Relaxed structures from a DFT study of these cases:
- the reaction Si(CH3COO)3* + CH3COOH(g) → Si(CH3COO)4* + H* (on O) at a top Si atom (originally bonded to 4 O) on amorphous SiO2 with 1.4 free OH per nm²
- the reaction Si(CH3COO)4* + 4 H* (on O) → Si vacancy holding 4 H + Si(CH3COO)4(g) at a top Si atom (originally bonded to 4 O) on amorphous SiO2 with 1.4 free OH per nm²
- the reaction Si* + 4 CH3COOH(g) → Si vacancy holding 4 H + Si(CH3COO)4(g) at a top Si atom (originally bonded to 4 O) on amorphous SiO2 with 1.4 free OH per nm²
- a top Si atom (originally bonded to 4 O) carrying 3 CH3COO (the surface has 3 H on its O atoms) on amorphous SiO2 with 1.4 free OH per nm²
- a top Si atom (originally bonded to 4 O) carrying 4 CH3COO (the surface has 4 H on its O atoms) on amorphous SiO2 with 1.4 free OH per nm²

They can include metastable forms and reference structures, such as a clean host or a free molecule. Learned potentials proposed many of the starting structures, and made any amorphous part.

A slab (12 H, 58 O and 28 Si atoms), relaxed in r2SCAN+rVV10 with the first 34 atoms held:
98
Lattice="12.0481 0 0 -0.1842 12.0409 0 0 0 30" pbc="T T F"
H 6.495 8.504 6
H 1.397 2.37 6.221
H 5.891 4.253 6.189
H 11.44 11.547 6.235
O 0.269 11.591 6.618
O 0.771 2.226 6.933
O 8.161 3.645 7.092
H 10.633 4.226 7.212
Si 6.606 3.958 7.436
Si 6.571 8.685 7.449
Si 0.771 0.764 7.654
O 7.192 10.182 7.744
H 2.94 4.14 7.884
Si 9.444 3.98 8.027
O 5.941 2.668 8.148
O 7.549 7.546 8.092
O 5.076 8.57 8.086
O 2.237 0.405 8.21
O 6.488 5.182 8.481
O 9.145 0.083 8.704
O 11.695 0.874 8.784
O 9.067 5.368 8.81
O 3.884 10.753 8.875
O 9.703 2.679 8.951
Si 7.654 6.183 8.968
Si 7.948 10.878 9.001
Si 3.326 0.06 9.346
Si 10.2 1.178 9.301
Si 4.285 9.267 9.312
O 8.806 9.659 9.647
O 2.968 8.441 9.835
O 6.863 11.426 10.101
O 5.329 9.28 10.562
O 2.308 11.819 10.685
Si 2.904 4.278 9.385
Si 5.319 2.52 9.622
O 2.974 5.87 9.594
O 4.489 1.138 9.652
O 4.274 3.679 10.004
O 1.668 3.642 10.264
O 7.359 6.452 10.538
O 6.613 2.721 10.557
Si 2.876 7.06 10.654
O 10.402 1.045 10.896
Si 9.202 9.507 11.243
O 1.479 6.943 11.437
O 10.72 9.956 11.568
Si 7.67 2.57 11.746
O 9.15 3.231 11.672
O 4.158 7.114 11.664
Si 7.146 11.626 11.669
O 8.033 1.008 11.836
Si 1.27 3.304 11.827
O 9.028 7.977 11.793
Si 5.052 8.449 11.938
O 11.741 3.008 12.011
Si 7.695 7.053 11.993
Si 10.358 2.181 12.06
O 8.156 10.432 12.077
Si 2.07 0.296 12.172
O 2.063 1.933 12.254
O 6.483 8.001 12.529
O 0.396 11.779 12.504
H 10.962 6.84 12.577
O 1.599 4.64 12.739
O 5.874 11.77 12.657
Si 1.051 6.194 12.818
O 11.481 6.116 12.944
Si 11.46 10.55 12.901
O 4.298 9.406 12.959
O 6.962 3.093 13.063
O 7.85 5.927 13.135
O 2.94 11.722 13.246
O 10.051 1.495 13.499
O 0.303 9.36 13.543
O 10.29 11.021 13.919
O 1.676 7.14 14
Si 3.702 10.491 13.991
Si 6.299 0.062 14.262
Si 9.565 0.235 14.44
O 7.744 11.918 14.452
Si 1.323 8.629 14.589
Si 6.862 2.916 14.658
Si 7.456 5.706 14.723
H 6.528 7.721 14.693
O 5.947 1.566 14.812
O 2.61 9.62 14.827
O 4.957 11.104 14.875
O 6.456 4.448 15.06
H 9.665 5.69 15.144
O 6.82 7.058 15.326
O 8.224 2.584 15.486
O 8.855 5.277 15.462
H 8.75 3.39 15.636
O 10.019 0.456 15.974
O 0.609 8.352 16.012
H 9.475 1.105 16.43
H 0.423 9.099 16.583

A molecule (8 C, 12 H, 8 O and 1 Si atoms), relaxed in r2SCAN+rVV10:
29
pbc="F F F"
Si 0 0.003 0
O -1.913 -1.396 1.721
C -1.021 -0.83 2.294
C -0.872 -0.68 3.771
O -0.003 -0.218 1.624
H -0.959 0.379 4.021
H -1.64 -1.25 4.283
H 0.123 -1.002 4.08
O 2.926 0.117 -0.005
C 2.37 1.122 -0.359
C 3.02 2.35 -0.901
O 1.013 1.253 -0.316
H 2.712 2.474 -1.941
H 4.1 2.258 -0.84
H 2.674 3.228 -0.356
O 1.046 -0.579 -2.677
C 1.002 -1.515 -1.925
C 1.526 -2.887 -2.186
O 0.452 -1.419 -0.681
H 0.747 -3.625 -1.995
H 1.886 -2.96 -3.207
H 2.338 -3.088 -1.484
O -1.462 0.396 -0.63
C -2.348 1.224 -0.007
C -3.676 1.213 -0.685
O -2.052 1.855 0.973
H -3.553 1.427 -1.747
H -4.099 0.21 -0.605
H -4.338 1.937 -0.22

A molecule (8 C, 12 H, 8 O and 1 Si atoms), relaxed in r2SCAN+rVV10:
29
pbc="F F F"
Si -0.12 -0.007 0.167
O 0.264 1.227 -0.929
C 0.807 2.436 -0.78
C 0.904 3.161 -2.091
O 1.181 2.897 0.275
H 1.51 2.579 -2.785
H -0.089 3.25 -2.532
H 1.341 4.144 -1.943
O -1.049 -1.334 1.182
C -1.974 -1.235 0.322
C -3.192 -2.061 0.299
O -1.736 -0.324 -0.557
H -3.023 -2.84 -0.447
H -3.36 -2.522 1.268
H -4.046 -1.464 -0.013
O -0.834 1.224 1.443
C 0.28 1.136 2.039
C 0.66 1.912 3.23
O 1.072 0.285 1.483
H 1.25 1.299 3.907
H -0.221 2.314 3.722
H 1.284 2.736 2.875
O 0.844 -1.163 -0.613
C 0.576 -2.355 -1.149
C 1.814 -3.002 -1.698
O -0.525 -2.858 -1.193
H 2.26 -2.353 -2.452
H 2.549 -3.115 -0.9
H 1.572 -3.968 -2.128
